Relaxed surfaces of CuBS2 (Pna21)

Miller indices refer to the conventional cell with roughly a = 5.8 Å, b = 7.1 Å, c = 5.5 Å. A slab's termination, or an adsorbate's site, needn't be the most stable one. Unless it was free, the lattice is the bulk crystal's, which may come from another functional.

A (010) slab (8 B, 8 Cu and 16 S atoms), relaxed in r2SCAN:
32
Lattice="5.6372 0 0 0 5.7515 0 0 0 26.6606" pbc="T T F"
S 4.665 2.774 6.82
S 2.325 0.694 7.419
Cu 0.141 1.045 7.637
B 3.158 2.38 7.668
S 2.221 3.542 8.795
Cu 5.601 3.346 8.863
B 2.807 5.406 8.979
S 4.79 5.447 9.129
S 1.952 0.324 10.573
B 5.613 0.358 10.731
Cu 2.831 2.398 10.724
S 5.069 2.251 10.86
S 5.067 5.12 12.302
B 5.603 3.242 12.445
Cu 2.844 5.259 12.459
S 1.934 3.199 12.631
S 4.752 2.553 14.03
Cu 0.025 0.492 14.202
B 2.784 2.51 14.216
S 2.248 0.631 14.359
S 2.25 3.501 15.8
Cu 0.013 3.353 15.936
B 2.795 5.393 15.93
S 4.77 5.427 16.087
S 1.971 0.305 17.531
B 5.626 0.345 17.682
Cu 2.783 2.405 17.798
S 5.04 2.209 17.866
B 0.34 3.372 18.993
Cu 2.959 4.706 19.024
S 5.144 5.057 19.241
S 1.846 2.977 19.84

A (010) slab (8 B, 8 Cu and 16 S atoms), relaxed in r2SCAN:
32
Lattice="5.6372 0 0 0 5.7515 0 0 0 26.643" pbc="T T F"
S 5.172 5.072 6.808
S 1.912 3.21 7.416
Cu 3.113 5.132 7.554
B 0.118 3.674 7.743
Cu 5.615 0.339 8.804
S 4.768 2.48 8.792
B 2.785 2.553 8.987
S 2.228 0.651 9.137
S 2.245 3.515 10.575
Cu 0.015 3.335 10.711
B 2.781 5.392 10.708
S 4.756 5.421 10.848
S 1.936 0.32 12.288
B 5.607 0.338 12.444
Cu 2.839 2.384 12.466
S 5.06 2.216 12.619
S 5.06 5.092 14.024
B 5.607 3.214 14.2
Cu 2.839 5.259 14.177
S 1.936 3.196 14.355
S 4.756 2.545 15.795
Cu 0.015 0.459 15.932
B 2.781 2.516 15.935
S 2.245 0.639 16.068
S 2.228 3.527 17.506
B 2.785 5.429 17.656
Cu 5.615 3.214 17.839
S 4.768 5.356 17.851
B 0.118 0.798 18.9
Cu 3.113 2.256 19.089
S 1.912 0.335 19.227
S 5.172 2.197 19.835

A (100) slab (8 B, 8 Cu and 16 S atoms), relaxed in r2SCAN:
32
Lattice="5.6372 0 0 0 6.9654 0 0 0 24.0309" pbc="T T F"
S 5.188 4.524 6.966
S 4.707 0.682 7.389
Cu 3.086 4.237 7.526
S 1.92 6.147 7.762
B 2.978 0.665 8.022
B 5.547 6.01 8.023
Cu 5.621 2.622 8.127
S 2.22 2.346 8.405
Cu 2.816 6.214 9.861
S 5.088 5.999 9.956
B 2.801 2.691 10.248
S 4.766 2.833 10.261
S 1.957 4.302 10.863
B 5.605 4.422 10.932
Cu 0.029 0.935 11.081
S 2.258 1.096 11.217
S 5.077 4.579 12.814
Cu 2.848 4.418 12.95
B 2.786 0.94 13.098
S 4.776 0.819 13.168
B 5.619 6.174 13.783
S 1.948 6.315 13.77
S 2.269 2.516 14.074
Cu 5.635 2.732 14.17
S 5.039 5.829 15.626
Cu 2.803 6.105 15.904
B 2.729 2.527 16.008
B 0.159 4.148 16.009
S 4.738 2.664 16.269
Cu 0.267 0.754 16.504
S 1.888 4.165 16.642
S 2.369 1.041 17.065

A (120) slab (16 B, 16 Cu and 32 S atoms), relaxed in r2SCAN:
64
Lattice="5.6372 0 0 0 13.4475 0 0 0 24.5191" pbc="T T F"
S 1.869 13.353 6.895
S 2.414 3.679 7.064
S 1.877 9.851 7.372
S 2.344 6.756 7.494
Cu 0.367 3.189 7.64
B 0.34 13.262 7.735
Cu 0.195 6.739 7.874
B 0.135 10.062 7.884
Cu 2.786 1.657 8.078
S 4.722 8.582 8.121
S 4.976 11.7 8.06
B 2.792 5.011 8.323
Cu 2.756 11.77 8.258
S 5.05 1.332 8.362
B 2.717 8.426 8.381
S 4.812 4.917 8.51
S 1.974 4.831 10.077
B 5.613 1.441 10.245
B 0.021 4.737 10.221
Cu 5.629 8.199 10.228
S 2.226 8.46 10.248
S 1.951 1.292 10.279
Cu 5.625 11.613 10.313
S 2.225 11.662 10.495
S 5.084 3.098 11.087
S 4.75 0.018 11.215
Cu 2.858 3.129 11.223
S 5.062 6.272 11.321
Cu 2.843 6.515 11.27
B 2.761 9.994 11.326
B 2.773 13.368 11.331
S 4.732 9.901 11.467
S 1.913 9.778 13.052
B 5.592 6.311 13.188
B 5.579 9.685 13.193
Cu 0.024 13.164 13.249
S 2.244 13.407 13.198
Cu 0.04 3.102 13.296
S 1.931 6.213 13.304
S 2.266 3.134 13.432
S 5.043 8.017 14.024
S 4.77 4.94 14.24
Cu 2.806 8.066 14.206
B 2.839 1.495 14.299
B 2.795 4.791 14.274
S 5.044 11.219 14.271
Cu 2.81 11.48 14.291
S 4.793 1.4 14.442
S 1.993 1.315 16.009
B 5.535 11.253 16.138
B 5.61 1.221 16.196
S 2.231 4.899 16.157
Cu 5.574 7.91 16.262
Cu 5.604 4.574 16.442
S 1.903 11.097 16.399
S 2.158 7.979 16.459
B 2.954 9.617 16.635
Cu 3.014 12.94 16.645
B 3.159 6.417 16.784
Cu 3.185 3.042 16.879
S 5.163 12.924 17.025
S 4.696 9.829 17.147
S 5.232 2.553 17.455
S 4.688 6.326 17.624

A (210) slab (16 B, 16 Cu and 32 S atoms), relaxed in r2SCAN with the first 24 atoms held:
64
Lattice="5.6372 0 0 0 15.0714 0 0 0 25.6351" pbc="T T F"
S 5.092 1.879 10.752
Cu 2.866 1.798 10.938
S 1.964 3.86 10.963
B 5.632 3.716 11.07
B 2.813 7.756 11.728
S 4.782 7.933 11.702
B 5.632 9.657 11.728
S 1.964 9.48 11.754
B 2.813 13.697 12.386
Cu 0.047 0.543 12.518
S 4.782 13.553 12.493
S 2.273 0.462 12.704
S 5.092 4.296 12.865
Cu 2.866 4.486 12.94
Cu 0.047 6.489 13.174
S 2.273 6.678 13.249
S 5.092 10.512 13.41
Cu 2.866 10.431 13.596
S 1.964 12.493 13.621
B 5.632 12.349 13.728
B 2.813 1.317 14.386
S 4.782 1.494 14.36
S 1.964 3.042 14.412
B 5.632 3.219 14.386
S 4.742 11.162 7.177
S 2.372 13.185 7.519
Cu 0.213 12.958 7.764
B 3.034 11.468 7.864
S 5.261 8.159 7.979
S 1.963 9.997 8.125
B 5.598 9.93 8.41
Cu 3.16 8.189 8.574
S 4.787 14.436 8.944
S 1.956 0.856 9.049
B 2.795 14.196 9.115
B 0.212 0.716 9.59
S 4.746 4.87 9.798
Cu 0.024 6.936 9.834
S 2.257 6.842 10.093
Cu 2.849 10.838 10.058
S 5.121 10.7 10.188
B 3.008 5.183 10.33
Cu 0.04 12.906 10.487
S 2.288 13.097 10.605
S 4.815 7.213 15.141
B 2.839 7.324 15.082
S 2.263 9.159 15.35
Cu 5.624 9.355 15.422
S 5.026 12.838 15.495
Cu 0.272 14.963 15.512
Cu 2.784 13.233 15.65
Cu 3.013 4.303 15.828
S 2.381 0.365 15.947
S 5.165 4.081 16.05
B 5.632 5.952 16.424
S 2.019 6.168 16.359
B 0.117 11.436 16.525
B 2.678 9.976 17.129
S 1.851 11.724 17.065
S 4.69 10.186 17.338
Cu 3.28 7.206 18.134
S 5.211 6.214 18.232
Cu 0.104 8.384 18.199
S 2.203 9.033 18.647
